Relaxed structures from a DFT study of CH2CH adsorbed on N-terminated ε-TaN(10-11)

They can include metastable forms and reference structures, such as a clean host or a free molecule. Learned potentials proposed many of the starting structures, and made any amorphous part.

A slab (C2H3N48Ta48), relaxed in rev-vdW-DF2 with the first 56 atoms held:
101
Lattice="10.7408 0 0 0 10.4199 0 0 0 25" pbc="T T F"
N 3.712 1.023 6
N 9.083 3.628 6
N 3.712 6.233 6
N 9.083 8.838 6
Ta 5.541 0 6.553
Ta 0.17 2.605 6.553
Ta 5.541 5.21 6.553
Ta 0.17 7.815 6.553
Ta 2.224 0 6.961
N 7.594 0.559 6.961
Ta 7.594 2.605 6.961
N 2.224 3.164 6.961
Ta 2.224 5.21 6.961
N 7.594 5.769 6.961
Ta 7.594 7.815 6.961
N 2.224 8.374 6.961
Ta 9.648 0 7.369
Ta 4.277 2.605 7.369
Ta 9.648 5.21 7.369
Ta 4.277 7.815 7.369
N 0.735 1.023 7.922
N 6.106 3.628 7.922
N 0.735 6.233 7.922
N 6.106 8.838 7.922
N 5.292 1.023 8.447
N 10.662 3.628 8.447
N 5.292 6.233 8.447
N 10.662 8.838 8.447
Ta 7.12 0 9
Ta 1.75 2.605 9
Ta 7.12 5.21 9
Ta 1.75 7.815 9
Ta 3.803 0 9.408
N 9.174 0.559 9.408
Ta 9.174 2.605 9.408
N 3.803 3.164 9.408
Ta 3.803 5.21 9.408
N 9.174 5.769 9.408
Ta 9.174 7.815 9.408
N 3.803 8.374 9.408
Ta 0.486 0 9.816
Ta 5.857 2.605 9.816
Ta 0.486 5.21 9.816
Ta 5.857 7.815 9.816
N 2.315 1.023 10.369
N 7.685 3.628 10.369
N 2.315 6.233 10.369
N 7.685 8.838 10.369
N 6.872 1.023 10.894
N 1.501 3.628 10.894
N 6.872 6.233 10.894
N 1.501 8.838 10.894
Ta 8.7 0 11.447
Ta 3.33 2.605 11.447
Ta 8.7 5.21 11.447
Ta 3.33 7.815 11.447
Ta 0.028 2.579 11.845
Ta 5.378 5.211 11.845
Ta 5.384 10.415 11.84
N 0.011 0.539 11.853
N 5.383 3.174 11.861
N 0.008 5.764 11.86
Ta 0.009 7.806 11.862
N 5.384 8.375 11.854
Ta 7.439 2.618 12.274
Ta 2.06 5.207 12.273
Ta 7.438 7.818 12.278
Ta 2.066 10.414 12.259
N 3.903 1.028 12.793
N 9.296 3.615 12.798
N 3.901 6.236 12.795
N 9.246 8.842 12.797
N 8.411 1 13.317
N 3.053 3.607 13.337
N 8.443 6.179 13.343
N 3.038 8.819 13.328
Ta 4.989 2.65 13.941
Ta 10.377 5.188 13.931
Ta 4.976 7.845 13.938
Ta 10.335 10.392 13.922
Ta 1.519 2.559 14.244
Ta 6.851 0.02 14.253
N 1.627 0.554 14.31
N 1.639 5.809 14.343
Ta 1.484 7.832 14.263
N 6.952 8.455 14.274
N 7.039 3.224 14.357
Ta 6.913 5.268 14.446
Ta 3.724 0.048 14.592
Ta 9.099 2.583 14.59
Ta 3.733 5.259 14.604
Ta 9.032 7.727 14.657
N 0.023 3.481 15.146
N 10.735 8.78 15.137
N 5.362 0.991 15.161
N 5.309 6.246 15.202
C 8.108 6.204 16.044
C 9.591 6.088 16.083
H 10.031 5.073 16.151
H 10.143 6.687 16.829
H 7.584 6.581 16.936

A slab (C2H3N48Ta48), relaxed in rev-vdW-DF2 with the first 56 atoms held:
101
Lattice="10.7408 0 0 0 10.4199 0 0 0 25" pbc="T T F"
N 3.712 1.023 6
N 9.083 3.628 6
N 3.712 6.233 6
N 9.083 8.838 6
Ta 5.541 0 6.553
Ta 0.17 2.605 6.553
Ta 5.541 5.21 6.553
Ta 0.17 7.815 6.553
Ta 2.224 0 6.961
N 7.594 0.559 6.961
Ta 7.594 2.605 6.961
N 2.224 3.164 6.961
Ta 2.224 5.21 6.961
N 7.594 5.769 6.961
Ta 7.594 7.815 6.961
N 2.224 8.374 6.961
Ta 9.648 0 7.369
Ta 4.277 2.605 7.369
Ta 9.648 5.21 7.369
Ta 4.277 7.815 7.369
N 0.735 1.023 7.922
N 6.106 3.628 7.922
N 0.735 6.233 7.922
N 6.106 8.838 7.922
N 5.292 1.023 8.447
N 10.662 3.628 8.447
N 5.292 6.233 8.447
N 10.662 8.838 8.447
Ta 7.12 0 9
Ta 1.75 2.605 9
Ta 7.12 5.21 9
Ta 1.75 7.815 9
Ta 3.803 0 9.408
N 9.174 0.559 9.408
Ta 9.174 2.605 9.408
N 3.803 3.164 9.408
Ta 3.803 5.21 9.408
N 9.174 5.769 9.408
Ta 9.174 7.815 9.408
N 3.803 8.374 9.408
Ta 0.486 0 9.816
Ta 5.857 2.605 9.816
Ta 0.486 5.21 9.816
Ta 5.857 7.815 9.816
N 2.315 1.023 10.369
N 7.685 3.628 10.369
N 2.315 6.233 10.369
N 7.685 8.838 10.369
N 6.872 1.023 10.894
N 1.501 3.628 10.894
N 6.872 6.233 10.894
N 1.501 8.838 10.894
Ta 8.7 0 11.447
Ta 3.33 2.605 11.447
Ta 8.7 5.21 11.447
Ta 3.33 7.815 11.447
Ta 0.025 2.586 11.845
N 5.378 3.16 11.848
Ta 5.37 5.201 11.823
N 0.013 0.547 11.853
N 10.739 5.759 11.876
Ta 0.02 7.801 11.86
N 5.384 8.369 11.858
Ta 5.393 10.41 11.852
Ta 7.437 2.598 12.266
Ta 2.051 5.211 12.277
Ta 7.437 7.822 12.271
Ta 2.071 10.414 12.257
N 3.903 1.02 12.79
N 9.294 3.625 12.814
N 3.906 6.228 12.791
N 9.27 8.849 12.784
N 3.047 3.615 13.327
N 3.057 8.819 13.319
N 8.435 1.019 13.352
N 8.407 6.228 13.363
Ta 10.351 0.002 13.929
Ta 4.962 2.629 13.924
Ta 4.992 7.828 13.938
Ta 10.321 5.206 13.984
Ta 1.536 2.559 14.24
Ta 6.861 0.021 14.271
N 1.639 0.546 14.317
N 6.973 3.148 14.303
Ta 6.873 5.164 14.329
N 1.629 5.812 14.327
Ta 1.523 7.825 14.257
N 7.007 8.43 14.319
Ta 3.725 0.025 14.592
Ta 9.095 2.658 14.619
Ta 3.735 5.254 14.602
Ta 9.075 7.848 14.611
N 0.102 3.531 15.122
N 0.03 8.782 15.139
N 5.36 0.985 15.159
N 5.365 6.19 15.176
C 8.57 4.917 15.677
C 9.484 6.024 16.021
H 8.584 4.073 16.427
H 8.981 6.928 16.521
H 10.33 5.804 16.692

A slab (C2H3N48Ta48), relaxed in rev-vdW-DF2 with the first 56 atoms held:
101
Lattice="10.7408 0 0 0 10.4199 0 0 0 25" pbc="T T F"
N 3.712 1.023 6
N 9.083 3.628 6
N 3.712 6.233 6
N 9.083 8.838 6
Ta 5.541 0 6.553
Ta 0.17 2.605 6.553
Ta 5.541 5.21 6.553
Ta 0.17 7.815 6.553
Ta 2.224 0 6.961
N 7.594 0.559 6.961
Ta 7.594 2.605 6.961
N 2.224 3.164 6.961
Ta 2.224 5.21 6.961
N 7.594 5.769 6.961
Ta 7.594 7.815 6.961
N 2.224 8.374 6.961
Ta 9.648 0 7.369
Ta 4.277 2.605 7.369
Ta 9.648 5.21 7.369
Ta 4.277 7.815 7.369
N 0.735 1.023 7.922
N 6.106 3.628 7.922
N 0.735 6.233 7.922
N 6.106 8.838 7.922
N 5.292 1.023 8.447
N 10.662 3.628 8.447
N 5.292 6.233 8.447
N 10.662 8.838 8.447
Ta 7.12 0 9
Ta 1.75 2.605 9
Ta 7.12 5.21 9
Ta 1.75 7.815 9
Ta 3.803 0 9.408
N 9.174 0.559 9.408
Ta 9.174 2.605 9.408
N 3.803 3.164 9.408
Ta 3.803 5.21 9.408
N 9.174 5.769 9.408
Ta 9.174 7.815 9.408
N 3.803 8.374 9.408
Ta 0.486 0 9.816
Ta 5.857 2.605 9.816
Ta 0.486 5.21 9.816
Ta 5.857 7.815 9.816
N 2.315 1.023 10.369
N 7.685 3.628 10.369
N 2.315 6.233 10.369
N 7.685 8.838 10.369
N 6.872 1.023 10.894
N 1.501 3.628 10.894
N 6.872 6.233 10.894
N 1.501 8.838 10.894
Ta 8.7 0 11.447
Ta 3.33 2.605 11.447
Ta 8.7 5.21 11.447
Ta 3.33 7.815 11.447
Ta 0.016 7.808 11.845
N 0.012 0.559 11.861
Ta 0.014 2.597 11.852
N 5.374 3.156 11.879
Ta 5.384 5.201 11.857
N 0.015 5.766 11.855
N 5.384 8.364 11.856
Ta 5.393 10.406 11.854
Ta 2.07 0 12.271
Ta 7.419 2.599 12.279
Ta 2.081 5.227 12.259
Ta 7.439 7.809 12.261
N 3.912 1.021 12.813
N 9.275 3.623 12.801
N 3.893 6.254 12.79
N 9.273 8.837 12.795
N 8.415 0.996 13.34
N 3.037 3.622 13.284
N 8.423 6.211 13.327
N 3.047 8.808 13.32
Ta 10.355 0.03 13.934
Ta 10.366 5.22 13.935
Ta 4.985 7.793 13.916
Ta 4.918 2.609 13.971
N 6.973 3.18 14.331
Ta 6.879 5.197 14.257
N 1.621 5.833 14.278
Ta 1.481 7.824 14.26
N 7.003 8.386 14.311
Ta 6.868 10.396 14.259
N 1.657 0.581 14.351
Ta 1.584 2.596 14.387
Ta 9.11 2.637 14.602
Ta 9.098 7.84 14.592
Ta 3.741 10.373 14.601
Ta 3.691 5.141 14.696
N 5.378 6.134 15.132
N 5.37 0.914 15.163
N 0.018 3.572 15.157
N 10.732 8.795 15.159
C 3.436 3.168 15.833
H 4.08 2.512 16.436
C 2.979 4.373 16.617
H 1.902 4.523 16.759
H 3.542 4.55 17.544

A slab (C2H3N48Ta48), relaxed in rev-vdW-DF2 with the first 56 atoms held:
101
Lattice="10.7408 0 0 0 10.4199 0 0 0 25" pbc="T T F"
N 3.712 1.023 6
N 9.083 3.628 6
N 3.712 6.233 6
N 9.083 8.838 6
Ta 5.541 0 6.553
Ta 0.17 2.605 6.553
Ta 5.541 5.21 6.553
Ta 0.17 7.815 6.553
Ta 2.224 0 6.961
N 7.594 0.559 6.961
Ta 7.594 2.605 6.961
N 2.224 3.164 6.961
Ta 2.224 5.21 6.961
N 7.594 5.769 6.961
Ta 7.594 7.815 6.961
N 2.224 8.374 6.961
Ta 9.648 0 7.369
Ta 4.277 2.605 7.369
Ta 9.648 5.21 7.369
Ta 4.277 7.815 7.369
N 0.735 1.023 7.922
N 6.106 3.628 7.922
N 0.735 6.233 7.922
N 6.106 8.838 7.922
N 5.292 1.023 8.447
N 10.662 3.628 8.447
N 5.292 6.233 8.447
N 10.662 8.838 8.447
Ta 7.12 0 9
Ta 1.75 2.605 9
Ta 7.12 5.21 9
Ta 1.75 7.815 9
Ta 3.803 0 9.408
N 9.174 0.559 9.408
Ta 9.174 2.605 9.408
N 3.803 3.164 9.408
Ta 3.803 5.21 9.408
N 9.174 5.769 9.408
Ta 9.174 7.815 9.408
N 3.803 8.374 9.408
Ta 0.486 0 9.816
Ta 5.857 2.605 9.816
Ta 0.486 5.21 9.816
Ta 5.857 7.815 9.816
N 2.315 1.023 10.369
N 7.685 3.628 10.369
N 2.315 6.233 10.369
N 7.685 8.838 10.369
N 6.872 1.023 10.894
N 1.501 3.628 10.894
N 6.872 6.233 10.894
N 1.501 8.838 10.894
Ta 8.7 0 11.447
Ta 3.33 2.605 11.447
Ta 8.7 5.21 11.447
Ta 3.33 7.815 11.447
Ta 5.383 5.212 11.841
Ta 5.386 0 11.86
N 0.008 0.553 11.863
Ta 0.013 2.594 11.857
N 5.382 3.168 11.853
N 0.009 5.747 11.86
Ta 0.028 7.789 11.851
N 5.387 8.38 11.865
Ta 7.432 2.615 12.259
Ta 2.063 5.202 12.26
Ta 7.444 7.818 12.277
Ta 2.064 10.412 12.266
N 3.899 1.027 12.799
N 9.255 3.628 12.801
N 3.9 6.238 12.794
N 9.299 8.83 12.812
N 8.41 1.004 13.321
N 3.039 3.61 13.323
N 8.418 6.215 13.326
N 3.058 8.817 13.333
Ta 4.967 2.638 13.938
Ta 10.332 5.184 13.934
Ta 4.986 7.865 13.943
Ta 10.342 10.388 13.954
N 6.95 3.252 14.248
Ta 1.532 7.755 14.24
N 1.619 0.59 14.316
Ta 1.487 2.61 14.26
Ta 6.843 5.241 14.253
N 1.625 5.745 14.319
Ta 6.905 0.049 14.405
N 7.043 8.434 14.359
Ta 3.731 0.045 14.604
Ta 3.721 5.25 14.59
Ta 9.122 7.787 14.611
Ta 8.994 2.564 14.655
N 10.715 3.521 15.148
N 0.058 8.684 15.134
N 5.306 1.036 15.189
N 5.356 6.207 15.164
C 9.278 0.508 15.775
C 8.008 1.129 16.138
H 7.982 2.297 16.334
H 9.893 0.116 16.601
H 7.514 0.811 17.068

A slab (C2H3N48Ta48), relaxed in rev-vdW-DF2 with the first 56 atoms held:
101
Lattice="10.7408 0 0 0 10.4199 0 0 0 25" pbc="T T F"
N 3.712 1.023 6
N 9.083 3.628 6
N 3.712 6.233 6
N 9.083 8.838 6
Ta 5.541 0 6.553
Ta 0.17 2.605 6.553
Ta 5.541 5.21 6.553
Ta 0.17 7.815 6.553
Ta 2.224 0 6.961
N 7.594 0.559 6.961
Ta 7.594 2.605 6.961
N 2.224 3.164 6.961
Ta 2.224 5.21 6.961
N 7.594 5.769 6.961
Ta 7.594 7.815 6.961
N 2.224 8.374 6.961
Ta 9.648 0 7.369
Ta 4.277 2.605 7.369
Ta 9.648 5.21 7.369
Ta 4.277 7.815 7.369
N 0.735 1.023 7.922
N 6.106 3.628 7.922
N 0.735 6.233 7.922
N 6.106 8.838 7.922
N 5.292 1.023 8.447
N 10.662 3.628 8.447
N 5.292 6.233 8.447
N 10.662 8.838 8.447
Ta 7.12 0 9
Ta 1.75 2.605 9
Ta 7.12 5.21 9
Ta 1.75 7.815 9
Ta 3.803 0 9.408
N 9.174 0.559 9.408
Ta 9.174 2.605 9.408
N 3.803 3.164 9.408
Ta 3.803 5.21 9.408
N 9.174 5.769 9.408
Ta 9.174 7.815 9.408
N 3.803 8.374 9.408
Ta 0.486 0 9.816
Ta 5.857 2.605 9.816
Ta 0.486 5.21 9.816
Ta 5.857 7.815 9.816
N 2.315 1.023 10.369
N 7.685 3.628 10.369
N 2.315 6.233 10.369
N 7.685 8.838 10.369
N 6.872 1.023 10.894
N 1.501 3.628 10.894
N 6.872 6.233 10.894
N 1.501 8.838 10.894
Ta 8.7 0 11.447
Ta 3.33 2.605 11.447
Ta 8.7 5.21 11.447
Ta 3.33 7.815 11.447
Ta 0.017 2.599 11.85
Ta 5.391 5.19 11.848
Ta 0.014 7.809 11.845
N 0.015 0.56 11.854
N 5.378 3.148 11.86
N 0.012 5.768 11.861
N 5.381 8.37 11.854
Ta 5.383 10.413 11.858
Ta 2.07 0.01 12.266
Ta 7.432 2.6 12.263
Ta 2.07 5.204 12.262
Ta 7.437 7.815 12.276
N 3.886 1.025 12.807
N 9.265 3.628 12.795
N 3.917 6.228 12.795
N 9.287 8.839 12.801
N 8.416 1.004 13.332
N 8.409 6.209 13.343
N 3.033 8.792 13.295
N 3.062 3.614 13.354
Ta 10.369 0.01 13.94
Ta 4.972 2.584 13.936
Ta 10.343 5.243 13.932
Ta 4.987 7.808 13.915
Ta 6.863 0.009 14.267
N 1.617 0.621 14.3
Ta 1.478 2.626 14.257
N 6.99 3.17 14.323
Ta 6.855 5.192 14.261
N 1.624 5.743 14.301
N 7.007 8.42 14.329
Ta 1.626 7.811 14.48
Ta 9.085 2.64 14.592
Ta 3.661 5.283 14.627
Ta 9.136 7.857 14.602
Ta 3.646 10.332 14.665
N 5.352 0.93 15.148
N 5.396 6.19 15.139
N 10.723 3.582 15.162
N 0.02 8.807 15.191
C 3.386 8.664 15.891
C 2.868 7.363 16.337
H 3.617 6.588 16.635
H 3.554 9.465 16.691
H 2.109 7.387 17.139
